Relaxed surfaces of KCuHfSe3 (Pnma)

Miller indices refer to the conventional cell with roughly a = 15.1 Å, b = 3.9 Å, c = 10.3 Å. A slab's termination, or an adsorbate's site, needn't be the most stable one. Unless it was free, the lattice is the bulk crystal's, which may come from another functional.

A (100) slab (4 Cu, 4 Hf, 4 K and 12 Se atoms), relaxed in r2SCAN:
24
Lattice="3.8864 0 0 0 10.3023 0 0 0 29.9337" pbc="T T F"
K 2.915 5.588 8.168
Se 0.972 7.803 9.348
Se 2.915 0.688 9.86
Se 0.972 3.886 9.911
Cu 0.972 6.115 11.113
Hf 2.915 8.541 11.057
Hf 0.972 1.734 11.4
Cu 2.915 4.209 11.41
Se 2.915 6.42 12.587
Se 0.972 9.579 12.621
Se 2.915 2.495 13.119
K 0.972 4.755 14.677
K 2.915 9.906 15.257
Se 0.972 7.647 16.815
Se 0.972 1.269 17.347
Se 2.915 4.428 17.313
Hf 2.915 6.885 18.534
Cu 0.972 9.36 18.523
Cu 2.915 0.964 18.821
Hf 0.972 3.39 18.877
Se 2.915 9.037 20.023
Se 0.972 5.839 20.074
Se 2.915 2.652 20.585
K 0.972 0.437 21.765

A (101) slab (8 Cu, 8 Hf, 8 K and 24 Se atoms), relaxed in r2SCAN:
48
Lattice="3.8864 0 0 0 18.1039 0 0 0 31.9706" pbc="T T F"
Se 0.972 13.677 7.695
Cu 0.972 3.743 8.505
Cu 2.915 12.729 8.532
Se 0.972 6.095 8.61
Se 2.915 2.591 9.07
K 0.972 0.005 9.42
K 0.972 9.372 9.915
Hf 2.915 5.059 10.108
Hf 0.972 13.742 10.295
Se 2.915 15.655 10.372
Se 2.915 11.917 10.78
Se 2.915 7.4 11.569
Se 0.972 4.364 11.918
Se 0.972 17.917 12.765
Se 0.972 14.208 13.064
Hf 2.915 16.089 13.12
Hf 0.972 6.722 13.348
K 2.915 2.417 13.71
Se 0.972 9.184 14.184
K 2.915 11.868 14.309
Se 2.915 5.741 14.906
Cu 0.972 17.418 15.143
Cu 2.915 8.146 15.284
Se 2.915 16.018 15.712
Se 0.972 1.571 16.258
Cu 0.972 9.442 16.686
Cu 2.915 0.17 16.828
Se 0.972 11.847 17.064
K 0.972 5.721 17.662
Se 2.915 8.404 17.787
K 0.972 15.171 18.26
Hf 2.915 10.867 18.623
Hf 0.972 1.499 18.851
Se 2.915 3.38 18.907
Se 2.915 17.775 19.206
Se 2.915 13.224 20.052
Se 0.972 10.188 20.402
Se 0.972 5.671 21.191
Se 0.972 1.933 21.599
Hf 2.915 3.847 21.676
Hf 0.972 12.529 21.863
K 2.915 8.216 22.055
K 2.915 17.583 22.551
Se 0.972 14.997 22.9
Cu 0.972 4.859 23.439
Se 2.915 11.493 23.36
Cu 2.915 13.845 23.466
Se 2.915 3.912 24.276

A (210) slab (16 Cu, 16 Hf, 16 K and 48 Se atoms), relaxed in r2SCAN:
96
Lattice="10.3023 0 0 0 16.7938 0 0 0 28.8706" pbc="T T F"
Se 4.694 4.353 7.651
Se 0.457 12.75 7.651
K 4.734 0.977 8.096
K 0.418 9.374 8.096
Se 8.881 6.26 8.38
Se 6.572 14.657 8.38
Hf 6.879 4.774 8.805
Hf 8.574 13.171 8.805
Cu 0.776 5.5 8.902
Cu 4.375 13.897 8.902
Se 1.352 3.234 9.327
Se 2.488 7.042 9.347
Se 3.799 11.631 9.327
Se 2.663 15.439 9.347
Se 7.71 2.47 9.414
Se 7.743 10.867 9.414
K 10.217 0.364 9.996
Hf 3.346 4.739 10.026
K 5.237 8.761 9.996
Hf 1.805 13.136 10.026
Cu 9.424 4.054 10.083
Cu 6.03 12.451 10.083
Se 5.88 5.594 10.944
Se 9.573 13.991 10.944
Se 4.482 2.289 11.165
Se 0.669 10.686 11.165
K 0.145 7.455 11.605
K 5.006 15.852 11.605
Cu 1.009 3.555 11.812
Cu 4.142 11.951 11.812
Hf 6.957 3.137 11.974
Hf 8.496 11.534 11.974
Se 9.069 4.596 12.432
Se 6.385 12.993 12.432
Se 2.64 5.142 12.64
Se 2.511 13.539 12.64
Se 7.723 0.811 12.813
Se 7.731 9.208 12.813
Se 1.257 1.365 12.886
Se 3.894 9.762 12.886
Cu 9.395 2.426 13.545
Hf 3.357 2.761 13.499
Cu 6.059 10.823 13.545
Hf 1.794 11.158 13.499
K 5.467 6.999 13.798
K 9.987 15.396 13.798
Se 5.846 3.749 14.266
Se 9.608 12.146 14.266
Se 4.457 0.453 14.605
Se 0.695 8.85 14.605
K 0.315 5.6 15.072
K 4.836 13.996 15.072
Cu 0.907 1.776 15.326
Cu 4.244 10.173 15.326
Hf 6.945 1.441 15.372
Hf 8.508 9.838 15.372
Se 9.045 2.837 15.985
Se 6.408 11.234 15.985
Se 2.58 3.391 16.057
Se 2.572 11.788 16.057
Se 7.791 7.457 16.23
Se 7.663 15.854 16.23
Se 3.917 8.003 16.439
Se 1.234 16.399 16.439
Hf 3.345 1.065 16.896
Hf 1.806 9.462 16.896
Cu 9.293 0.648 17.059
Cu 6.16 9.044 17.059
K 5.297 5.144 17.266
K 10.157 13.541 17.266
Se 5.82 1.913 17.706
Se 9.633 10.31 17.706
Se 0.729 7.005 17.927
Se 4.422 15.402 17.927
Cu 0.879 0.148 18.787
Hf 8.497 7.86 18.845
Cu 4.272 8.545 18.787
Hf 6.956 16.257 18.845
K 0.086 3.838 18.875
K 5.065 12.235 18.875
Se 8.95 0.968 19.544
Se 2.592 1.732 19.457
Se 7.639 5.557 19.524
Se 6.503 9.365 19.544
Se 2.559 10.129 19.457
Se 7.815 13.954 19.524
Cu 5.927 7.099 19.968
Cu 9.526 15.496 19.968
Hf 1.728 7.825 20.065
Hf 3.423 16.222 20.065
Se 3.73 6.339 20.491
Se 1.421 14.736 20.491
K 5.569 3.225 20.775
K 9.885 11.622 20.775
Se 9.845 8.246 21.22
Se 5.609 16.643 21.22

A (201) slab (8 Cu, 8 Hf, 8 K and 24 Se atoms), relaxed in r2SCAN:
48
Lattice="3.8864 0 0 0 25.4198 0 0 0 27.7375" pbc="T T F"
Se 0.972 2.753 7.771
Se 0.972 15.859 7.776
K 2.915 5.272 7.949
Cu 0.972 13.629 8.473
Hf 2.915 1.235 8.941
Se 0.972 24.901 9.083
Se 2.915 12.69 9.325
Hf 2.915 15.44 9.497
Se 2.915 18.085 10.124
Cu 0.972 3.315 10.168
Se 0.972 5.836 10.416
K 0.972 10.69 10.77
Se 2.915 2.206 11.254
Cu 2.915 4.717 11.418
K 2.915 23.183 11.352
Se 0.972 15.279 11.465
Hf 0.972 17.971 11.96
Se 0.972 20.618 12.054
Se 2.915 8.462 12.327
Hf 0.972 6.656 12.943
Cu 2.915 20.048 13.43
Se 2.915 5.011 13.797
K 2.915 14.215 13.76
Se 2.915 17.623 13.836
Se 0.972 11.324 13.94
Se 0.972 24.131 13.901
K 0.972 2.119 13.977
Cu 0.972 21.706 14.308
Hf 2.915 9.679 14.794
Se 0.972 7.872 15.411
Se 2.915 21.136 15.683
Hf 2.915 23.783 15.777
Se 2.915 1.055 16.272
Cu 0.972 11.618 16.32
K 0.972 18.571 16.385
Se 0.972 14.128 16.484
K 2.915 5.645 16.968
Se 2.915 10.498 17.322
Cu 2.915 13.019 17.57
Se 0.972 23.669 17.614
Hf 0.972 0.894 18.24
Se 0.972 3.644 18.412
Se 2.915 16.854 18.655
Hf 0.972 15.099 18.796
Cu 2.915 2.705 19.264
K 0.972 11.063 19.789
Se 2.915 0.476 19.962
Se 2.915 13.581 19.966
